Relaxed structures from a DFT study of the reaction SiH2Br2(g) → SiH2Br* + Br* (dissociative adsorption) at two bonded surface atoms (bare Si and bare Si) on otherwise H-covered Si(110)

They can include metastable forms, forms that only their symmetry keeps from distorting, and reference structures, such as a clean host or a free molecule. Many lattices were held, and may come from another functional. Learned potentials proposed many of the starting structures, and made any amorphous part.

A slab (2 Br, 24 H and 61 Si atoms), relaxed in r2SCAN+rVV10 with the first 24 atoms held:
87
Lattice="11.5311 0 0 0 10.8716 0 0 0 27.5" pbc="T T F"
H 0 0.499 6
H 3.844 0.499 6
H 7.687 0.499 6
H 1.922 3.578 6
H 5.766 3.578 6
H 9.609 3.578 6
H 0 5.934 6
H 3.844 5.934 6
H 7.687 5.934 6
H 1.922 9.014 6
H 5.766 9.014 6
H 9.609 9.014 6
Si 0 1.359 7.217
Si 3.844 1.359 7.217
Si 7.687 1.359 7.217
Si 1.922 2.718 7.217
Si 5.766 2.718 7.217
Si 9.609 2.718 7.217
Si 0 6.795 7.217
Si 3.844 6.795 7.217
Si 7.687 6.795 7.217
Si 1.922 8.154 7.217
Si 5.766 8.154 7.217
Si 9.609 8.154 7.217
Si 0.001 -0.001 9.127
Si 3.843 0.005 9.133
Si 1.923 4.073 9.128
Si 5.765 4.08 9.131
Si 9.611 4.079 9.126
Si 0.004 5.433 9.127
Si 3.84 5.434 9.127
Si 7.688 5.434 9.128
Si 1.924 9.516 9.126
Si 5.761 9.515 9.126
Si 9.61 9.514 9.126
Si 7.685 10.869 9.122
Si 0.004 1.361 11.043
Si 7.687 1.361 11.035
Si 1.928 2.718 11.046
Si 9.611 2.716 11.04
Si 0.007 6.792 11.043
Si 3.839 6.799 11.041
Si 7.685 6.798 11.042
Si 9.616 8.144 11.035
Si 1.923 8.163 11.047
Si 5.761 8.153 11.042
Si 3.84 1.345 11.069
Si 5.757 2.712 11.051
Si 9.631 9.503 12.948
Si 7.695 10.829 12.917
Si 0.007 0.007 12.964
Si 3.855 0.036 13.026
Si 1.919 4.06 12.975
Si 5.756 4.119 12.967
Si 9.612 4.079 12.955
Si 0.007 5.432 12.962
Si 3.818 5.448 12.964
Si 7.699 5.442 12.965
Si 1.936 9.531 12.961
Si 5.748 9.511 12.956
Si 5.627 2.435 14.587
Si 7.688 1.34 14.806
Si 0.017 1.384 14.868
Si 2 2.656 14.853
Si 9.601 2.705 14.856
Si 0.004 6.805 14.867
Si 3.83 6.828 14.867
Si 7.692 6.821 14.864
Si 1.911 8.167 14.868
Si 5.764 8.153 14.87
Si 9.618 8.151 14.866
Si 3.793 1.136 15.123
H 7.625 0.489 16.035
H 11.523 0.502 16.077
H 1.959 3.543 16.062
H 9.552 3.564 16.079
H 0.005 5.938 16.085
H 7.706 5.948 16.079
H 3.812 5.959 16.082
H 1.901 9.026 16.091
H 5.777 9.019 16.088
H 9.615 9.031 16.075
Br 5.798 3.718 16.901
H 5.713 0.753 17.705
H 3.545 2.002 18.11
Si 5.01 1.962 18.146
Br 5.671 2.475 20.196

A slab (2 Br, 24 H and 61 Si atoms), relaxed in r2SCAN+rVV10 with the first 24 atoms held:
87
Lattice="11.5311 0 0 0 10.8716 0 0 0 27.5" pbc="T T F"
H 0 0.499 6
H 3.844 0.499 6
H 7.687 0.499 6
H 1.922 3.578 6
H 5.766 3.578 6
H 9.609 3.578 6
H 0 5.934 6
H 3.844 5.934 6
H 7.687 5.934 6
H 1.922 9.014 6
H 5.766 9.014 6
H 9.609 9.014 6
Si 0 1.359 7.217
Si 3.844 1.359 7.217
Si 7.687 1.359 7.217
Si 1.922 2.718 7.217
Si 5.766 2.718 7.217
Si 9.609 2.718 7.217
Si 0 6.795 7.217
Si 3.844 6.795 7.217
Si 7.687 6.795 7.217
Si 1.922 8.154 7.217
Si 5.766 8.154 7.217
Si 9.609 8.154 7.217
Si 0.001 0 9.127
Si 3.845 0.001 9.134
Si 1.927 4.077 9.126
Si 5.764 4.078 9.13
Si 9.608 4.079 9.125
Si 0.002 5.431 9.124
Si 3.844 5.437 9.131
Si 7.687 5.435 9.129
Si 1.923 9.514 9.125
Si 5.764 9.513 9.126
Si 9.61 9.515 9.126
Si 7.685 10.87 9.125
Si 0.003 1.371 11.036
Si 7.684 1.362 11.039
Si 1.929 2.722 11.045
Si 9.606 2.717 11.038
Si 0.002 6.788 11.039
Si 7.69 6.795 11.047
Si 9.615 8.15 11.037
Si 1.921 8.151 11.037
Si 5.766 8.15 11.041
Si 3.846 1.357 11.06
Si 5.763 2.723 11.056
Si 3.844 6.794 11.053
Si 1.906 9.518 12.945
Si 9.624 9.521 12.943
Si 7.693 10.86 12.943
Si 0.002 0.022 12.953
Si 1.928 4.075 12.966
Si 5.767 4.104 12.972
Si 9.609 4.067 12.959
Si 7.7 5.441 12.971
Si 11.529 5.422 12.953
Si 3.837 5.456 12.992
Si 5.771 9.502 12.961
Si 3.843 10.85 12.976
Si 5.77 2.662 14.823
Si 11.517 6.793 14.849
Si 1.88 8.158 14.847
Si 3.838 1.345 14.893
Si 7.705 1.346 14.853
Si 0.006 1.37 14.879
Si 1.928 2.716 14.881
Si 9.613 2.709 14.875
Si 3.821 6.848 14.899
Si 7.713 6.819 14.871
Si 5.781 8.142 14.873
Si 9.621 8.167 14.85
H 0.001 0.481 16.078
H 7.677 0.484 16.072
H 1.94 3.605 16.078
H 9.594 3.581 16.087
H 11.518 5.936 16.073
H 3.77 5.998 16.121
H 7.768 5.975 16.097
H 1.787 9.035 16.05
H 5.839 9.043 16.065
H 9.637 9.035 16.066
Br 5.77 3.816 16.766
Si 4.016 0.303 17.004
H 3.687 9.734 17.029
H 5.381 0.499 17.55
Br 2.583 1.298 18.395

A slab (2 Br, 24 H and 61 Si atoms), relaxed in r2SCAN+rVV10 with the first 24 atoms held:
87
Lattice="11.5311 0 0 0 10.8716 0 0 0 27.5" pbc="T T F"
H 0 0.499 6
H 3.844 0.499 6
H 7.687 0.499 6
H 1.922 3.578 6
H 5.766 3.578 6
H 9.609 3.578 6
H 0 5.934 6
H 3.844 5.934 6
H 7.687 5.934 6
H 1.922 9.014 6
H 5.766 9.014 6
H 9.609 9.014 6
Si 0 1.359 7.217
Si 3.844 1.359 7.217
Si 7.687 1.359 7.217
Si 1.922 2.718 7.217
Si 5.766 2.718 7.217
Si 9.609 2.718 7.217
Si 0 6.795 7.217
Si 3.844 6.795 7.217
Si 7.687 6.795 7.217
Si 1.922 8.154 7.217
Si 5.766 8.154 7.217
Si 9.609 8.154 7.217
Si 3.842 0.004 9.137
Si 1.923 4.072 9.127
Si 5.765 4.084 9.124
Si 9.612 4.079 9.129
Si 0.007 5.436 9.13
Si 3.838 5.435 9.124
Si 7.689 5.435 9.127
Si 1.922 9.516 9.129
Si 5.76 9.515 9.128
Si 9.608 9.513 9.127
Si -0.001 10.87 9.127
Si 7.684 10.868 9.12
Si 0.004 1.355 11.045
Si 7.685 1.357 11.032
Si 1.926 2.713 11.043
Si 5.756 2.708 11.036
Si 9.611 2.71 11.04
Si 0.007 6.798 11.049
Si 3.834 6.803 11.034
Si 7.678 6.798 11.042
Si 9.612 8.143 11.037
Si 5.755 8.157 11.048
Si 3.843 1.344 11.077
Si 1.925 8.176 11.059
Si 3.807 5.444 12.946
Si 7.696 10.827 12.916
Si 0.006 0.003 12.969
Si 1.906 4.061 12.963
Si 5.741 4.113 12.951
Si 9.6 4.072 12.954
Si 7.689 5.434 12.957
Si 11.526 5.43 12.962
Si 1.951 9.543 12.988
Si 5.754 9.504 12.978
Si 9.632 9.497 12.951
Si 3.88 0.059 13.06
Si 5.581 2.398 14.527
Si 7.653 1.334 14.811
Si 1.956 2.674 14.85
Si 11.517 1.386 14.867
Si 9.567 2.701 14.857
Si 0.002 6.8 14.868
Si 3.834 6.8 14.86
Si 7.696 6.795 14.865
Si 5.769 8.127 14.888
Si 9.613 8.141 14.866
Si 1.919 8.151 14.881
Si 3.758 1.164 15.193
H 7.593 0.452 16.012
H 1.879 3.581 16.04
H 11.508 0.508 16.078
H 9.522 3.56 16.08
H 5.874 3.714 16.146
H 0.003 5.932 16.085
H 3.815 5.892 16.051
H 7.725 5.902 16.063
H 1.914 8.994 16.113
H 5.772 8.987 16.109
H 9.603 9.017 16.077
H 3.903 3.426 17.562
Si 5.356 3.652 17.571
Br 5.829 5.565 18.55
Br 6.398 2.002 18.569

A slab (2 Br, 24 H and 61 Si atoms), relaxed in r2SCAN+rVV10 with the first 24 atoms held:
87
Lattice="11.5311 0 0 0 10.8716 0 0 0 27.5" pbc="T T F"
H 0 0.499 6
H 3.844 0.499 6
H 7.687 0.499 6
H 1.922 3.578 6
H 5.766 3.578 6
H 9.609 3.578 6
H 0 5.934 6
H 3.844 5.934 6
H 7.687 5.934 6
H 1.922 9.014 6
H 5.766 9.014 6
H 9.609 9.014 6
Si 0 1.359 7.217
Si 3.844 1.359 7.217
Si 7.687 1.359 7.217
Si 1.922 2.718 7.217
Si 5.766 2.718 7.217
Si 9.609 2.718 7.217
Si 0 6.795 7.217
Si 3.844 6.795 7.217
Si 7.687 6.795 7.217
Si 1.922 8.154 7.217
Si 5.766 8.154 7.217
Si 9.609 8.154 7.217
Si 3.843 0.004 9.132
Si 1.924 4.074 9.126
Si 5.765 4.082 9.13
Si 9.612 4.079 9.127
Si 0.006 5.434 9.128
Si 3.841 5.435 9.128
Si 7.689 5.434 9.128
Si 1.923 9.515 9.127
Si 5.761 9.515 9.127
Si 9.608 9.513 9.127
Si 0 10.87 9.128
Si 7.685 10.869 9.122
Si 0.006 1.362 11.042
Si 7.686 1.361 11.036
Si 1.928 2.72 11.044
Si 9.611 2.715 11.04
Si 0.009 6.793 11.046
Si 3.838 6.798 11.042
Si 7.681 6.793 11.046
Si 9.614 8.139 11.035
Si 5.759 8.152 11.043
Si 3.841 1.348 11.065
Si 5.757 2.714 11.051
Si 1.925 8.167 11.052
Si 9.637 9.504 12.94
Si 7.7 10.827 12.915
Si 0.01 0.009 12.961
Si 3.869 0.047 13.027
Si 1.915 4.061 12.972
Si 5.746 4.108 12.982
Si 9.607 4.076 12.956
Si 0.003 5.431 12.964
Si 3.815 5.447 12.967
Si 7.692 5.435 12.971
Si 1.945 9.54 12.968
Si 5.754 9.51 12.959
Si 5.595 2.386 14.563
Si 7.671 1.328 14.812
Si 1.983 2.656 14.847
Si 0.001 1.385 14.865
Si 9.582 2.7 14.853
Si 0.006 6.809 14.864
Si 3.83 6.827 14.87
Si 7.698 6.826 14.86
Si 1.915 8.17 14.871
Si 5.766 8.152 14.876
Si 9.622 8.158 14.858
Si 3.766 1.12 15.151
H 7.618 0.472 16.034
H 11.514 0.503 16.074
H 1.935 3.55 16.051
H 9.541 3.56 16.076
H 0.006 5.947 16.086
H 3.807 5.954 16.083
H 7.733 5.964 16.082
H 1.9 9.022 16.098
H 5.779 9.019 16.093
H 9.616 9.036 16.068
Br 5.963 3.84 17.018
H 3.45 2.354 17.88
Si 4.793 2.546 18.444
Br 5.807 0.633 18.759
H 4.814 3.32 19.698

A slab (2 Br, 24 H and 61 Si atoms), relaxed in r2SCAN+rVV10 with the first 24 atoms held:
87
Lattice="11.5311 0 0 0 10.8716 0 0 0 27.5" pbc="T T F"
H 0 0.499 6
H 3.844 0.499 6
H 7.687 0.499 6
H 1.922 3.578 6
H 5.766 3.578 6
H 9.609 3.578 6
H 0 5.934 6
H 3.844 5.934 6
H 7.687 5.934 6
H 1.922 9.014 6
H 5.766 9.014 6
H 9.609 9.014 6
Si 0 1.359 7.217
Si 3.844 1.359 7.217
Si 7.687 1.359 7.217
Si 1.922 2.718 7.217
Si 5.766 2.718 7.217
Si 9.609 2.718 7.217
Si 0 6.795 7.217
Si 3.844 6.795 7.217
Si 7.687 6.795 7.217
Si 1.922 8.154 7.217
Si 5.766 8.154 7.217
Si 9.609 8.154 7.217
Si 3.842 0.004 9.137
Si 1.924 4.072 9.128
Si 5.765 4.084 9.124
Si 9.614 4.079 9.129
Si 0.007 5.436 9.131
Si 3.839 5.435 9.125
Si 7.69 5.435 9.127
Si 1.922 9.516 9.128
Si 5.761 9.515 9.128
Si 9.609 9.513 9.126
Si 0 10.87 9.127
Si 7.685 10.867 9.119
Si 0.005 1.354 11.046
Si 7.687 1.356 11.032
Si 1.927 2.712 11.044
Si 5.758 2.706 11.034
Si 9.613 2.71 11.04
Si 0.009 6.798 11.05
Si 3.836 6.804 11.032
Si 7.681 6.799 11.04
Si 9.614 8.144 11.037
Si 5.758 8.156 11.048
Si 3.843 1.342 11.077
Si 1.926 8.177 11.059
Si 5.745 4.117 12.945
Si 3.81 5.444 12.943
Si 7.697 10.828 12.916
Si 0.01 0.003 12.971
Si 1.909 4.061 12.963
Si 9.605 4.072 12.955
Si -0.001 5.431 12.963
Si 7.694 5.436 12.956
Si 1.954 9.542 12.988
Si 5.757 9.501 12.979
Si 9.634 9.499 12.953
Si 3.884 0.054 13.058
Si 5.594 2.406 14.525
Si 7.662 1.337 14.811
Si 1.969 2.671 14.849
Si 11.528 1.386 14.869
Si 9.578 2.701 14.858
Si 0.004 6.801 14.87
Si 3.834 6.798 14.858
Si 7.699 6.795 14.865
Si 5.77 8.124 14.89
Si 9.615 8.142 14.867
Si 1.921 8.151 14.881
Si 3.775 1.165 15.188
H 7.597 0.452 16.01
H 1.896 3.575 16.041
H 3.808 5.887 16.045
H 11.517 0.508 16.079
H 9.532 3.56 16.08
H 5.85 3.762 16.127
H 0.004 5.933 16.087
H 7.732 5.899 16.061
H 1.919 8.994 16.114
H 5.772 8.984 16.111
H 9.605 9.017 16.078
H 3.951 3.387 17.617
Si 5.388 3.699 17.572
Br 5.786 5.647 18.513
Br 6.559 2.124 18.551
